Relaxed surfaces of CaSc2S4 (Pnma)

Miller indices refer to the conventional cell with roughly a = 11.5 Å, b = 3.7 Å, c = 13.7 Å. A slab's termination, or an adsorbate's site, needn't be the most stable one. Unless it was free, the lattice is the bulk crystal's, which may come from another functional.

A (100) slab (4 Ca, 16 S and 8 Sc atoms), relaxed in r2SCAN:
28
Lattice="3.7345 0 0 0 13.489 0 0 0 26.3295" pbc="T T F"
S 2.801 4.344 8.008
Ca 0.934 2.349 8.115
S 2.801 0.377 8.703
S 0.934 7.721 9.099
Sc 0.934 12.221 9.521
Sc 0.934 5.317 9.558
S 2.801 10.656 9.854
Sc 2.801 8.202 10.694
S 0.934 2.884 10.793
S 2.801 5.729 11.325
Sc 2.801 1.359 11.475
S 0.934 13.072 11.812
S 0.934 9.013 12.508
Ca 2.801 11.18 13.068
Ca 0.934 4.436 13.262
S 2.801 2.269 13.822
S 2.801 6.327 14.518
Sc 0.934 8.104 14.854
S 0.934 12.473 15.005
S 2.801 9.629 15.537
Sc 0.934 1.458 15.635
S 0.934 3.911 16.475
Sc 2.801 5.476 16.809
Sc 2.801 12.062 16.772
S 2.801 0.976 17.23
S 0.934 7.121 17.626
Ca 2.801 9.093 18.214
S 0.934 11.089 18.322

A (001) slab (4 Ca, 16 S and 8 Sc atoms), relaxed in r2SCAN:
28
Lattice="3.7345 0 0 0 11.542 0 0 0 27.5645" pbc="T T F"
S 2.801 0.061 7.592
S 0.934 8.147 8.197
Ca 2.801 2.571 8.68
Sc 2.801 6.683 8.883
S 0.934 4.739 8.989
Sc 0.934 10.67 8.953
S 0.934 1.431 10.278
S 2.801 10.062 10.862
S 2.801 6.707 11.342
Sc 0.934 4.95 11.751
Sc 2.801 0.802 11.922
Ca 0.934 8.769 12.585
S 2.801 3.375 12.654
S 0.934 0.282 13.517
S 0.934 6.053 14.047
S 2.801 9.146 14.911
Ca 0.934 2.998 14.979
Sc 2.801 6.573 15.643
Sc 0.934 10.721 15.814
S 2.801 0.936 16.222
S 2.801 4.291 16.703
S 0.934 7.202 17.287
Sc 0.934 4.899 18.611
S 0.934 10.51 18.575
Sc 2.801 0.912 18.681
Ca 2.801 8.342 18.885
S 0.934 2.376 19.367
S 2.801 5.832 19.972

A (101) slab (8 Ca, 32 S and 16 Sc atoms), relaxed in r2SCAN with the first 31 atoms held:
56
Lattice="3.7345 0 0 0 17.753 0 0 0 33.6054" pbc="T T F"
S 0.934 3.171 11.865
Sc 0.934 0.719 12.586
S 0.934 8.955 12.614
Ca 2.801 14.091 13.255
Sc 2.801 10.456 13.592
S 2.801 5.629 13.784
S 0.934 16.299 13.924
S 2.801 1.454 14.221
S 0.934 12.124 14.361
Sc 0.934 7.297 14.553
Ca 0.934 3.662 14.89
S 2.801 8.798 15.532
Sc 2.801 17.034 15.559
S 2.801 14.582 16.28
S 0.934 6.206 16.864
Sc 0.934 12.977 16.857
S 2.801 3.151 17.069
S 0.934 17.536 17.326
S 2.801 11.35 17.649
Ca 0.934 9.118 17.817
Sc 2.801 5.387 18.361
Sc 0.934 2.117 18.554
Ca 2.801 16.139 19.098
S 0.934 13.907 19.266
S 2.801 7.721 19.589
S 0.934 4.353 19.846
S 2.801 1.298 20.051
Sc 2.801 12.28 20.058
S 0.934 10.675 20.635
Sc 0.934 8.223 21.356
S 0.934 16.459 21.383
S 2.801 7.354 7.855
S 0.934 16.92 8.121
Sc 0.934 5.804 8.306
S 2.801 13.45 8.331
S 2.801 3.894 8.736
Ca 0.934 1.669 9.249
Sc 2.801 15.813 9.328
Sc 0.934 12.704 9.791
Ca 2.801 8.507 10.485
S 0.934 6.379 10.694
S 2.801 0.288 10.886
S 2.801 11.32 11.072
S 0.934 14.736 11.102
Sc 2.801 4.702 11.295
Ca 2.801 3.855 22.005
Sc 2.801 0.311 22.474
S 2.801 9.178 22.777
S 2.801 13.055 22.84
S 0.934 6.172 23.034
S 0.934 1.961 23.076
Sc 0.934 14.991 23.295
Ca 0.934 11.023 23.527
S 2.801 16.256 24.334
Sc 2.801 7.493 24.531
S 0.934 8.668 25.622

A (302) slab (16 Ca, 64 S and 32 Sc atoms), relaxed in r2SCAN with the first 44 atoms held:
112
Lattice="3.7345 0 0 0 46.588 0 0 0 28.0117" pbc="T T F"
S 0.934 24.398 11.699
Ca 2.801 26.621 11.954
Sc 2.801 45.602 11.988
Sc 0.934 30.388 12.122
Ca 0.934 3.442 12.156
Sc 2.801 10.36 12.16
Sc 2.801 22.651 12.17
S 2.801 43.058 12.235
S 0.934 20.966 12.435
Sc 0.934 7.076 12.51
Ca 2.801 13.993 12.514
Sc 2.801 33.636 12.548
Sc 0.934 41.373 12.5
Sc 0.934 18.422 12.681
Ca 0.934 37.403 12.716
S 2.801 39.626 12.971
S 0.934 11.853 13.229
S 2.801 29.302 13.438
S 0.934 16.036 13.587
S 2.801 8.366 13.753
S 0.934 32.341 13.812
S 0.934 45.762 13.818
S 2.801 2.53 14.2
S 2.801 35.697 14.194
S 0.934 26.505 14.259
S 2.801 18.835 14.425
S 0.934 5.569 14.574
S 2.801 23.018 14.782
S 0.934 41.833 15.041
Sc 2.801 16.45 15.33
Ca 2.801 44.057 15.296
Sc 0.934 1.236 15.464
Ca 0.934 20.878 15.498
Sc 2.801 27.795 15.502
Sc 2.801 40.086 15.512
S 2.801 13.906 15.577
Sc 0.934 12.221 15.842
S 0.934 38.401 15.777
Sc 2.801 4.483 15.889
Sc 0.934 24.512 15.851
Ca 2.801 31.429 15.855
Sc 0.934 35.857 16.023
Ca 0.934 8.25 16.057
S 2.801 10.474 16.313
S 2.801 14.195 7.564
S 0.934 38.385 7.627
S 0.934 30.32 7.749
S 2.801 46.354 7.832
S 0.934 17.657 8.008
S 2.801 34.782 8.097
S 0.934 6.869 8.16
S 0.934 3.496 8.902
Sc 2.801 5.138 8.865
Sc 0.934 13.187 8.852
S 2.801 25.683 8.86
Ca 0.934 32.861 8.902
Sc 2.801 39.412 8.927
Ca 2.801 8.746 8.956
Sc 2.801 16.363 8.989
Sc 0.934 36.269 9.031
Sc 0.934 0.763 9.102
Sc 2.801 29.392 9.065
Sc 0.934 24.128 9.24
Ca 2.801 43.443 9.331
S 2.801 22.179 9.483
Ca 0.934 19.946 9.587
S 0.934 41.204 9.661
S 2.801 11.533 9.796
S 0.934 45.096 10.366
S 0.934 14.936 10.52
S 2.801 37.493 10.458
S 0.934 28.344 10.585
S 2.801 31.533 10.679
S 2.801 18.265 10.925
S 0.934 9.012 10.978
S 2.801 1.379 11.074
S 0.934 34.672 11.21
S 2.801 5.601 11.393
S 0.934 29.27 16.618
S 2.801 0.2 16.802
S 0.934 33.492 16.938
S 2.801 25.859 17.034
S 0.934 16.606 17.086
S 0.934 3.338 17.333
S 2.801 6.528 17.427
S 2.801 19.935 17.492
S 2.801 36.364 17.646
S 0.934 43.967 17.553
S 0.934 23.338 18.216
Ca 2.801 14.925 18.425
S 2.801 40.255 18.351
S 0.934 12.692 18.529
Ca 0.934 38.016 18.681
Sc 2.801 10.743 18.772
Sc 0.934 5.479 18.947
Sc 2.801 34.109 18.91
Sc 0.934 18.508 19.023
Sc 2.801 45.19 18.98
Ca 2.801 2.011 19.11
Ca 0.934 26.125 19.055
Sc 0.934 29.733 19.146
S 2.801 31.375 19.11
Sc 0.934 42.047 19.085
S 0.934 9.188 19.152
Sc 2.801 21.684 19.16
S 0.934 0.089 19.914
S 2.801 28.002 19.852
S 2.801 17.214 20.004
S 0.934 35.105 20.18
S 2.801 4.551 20.263
S 0.934 20.676 20.448
S 2.801 43.074 20.385
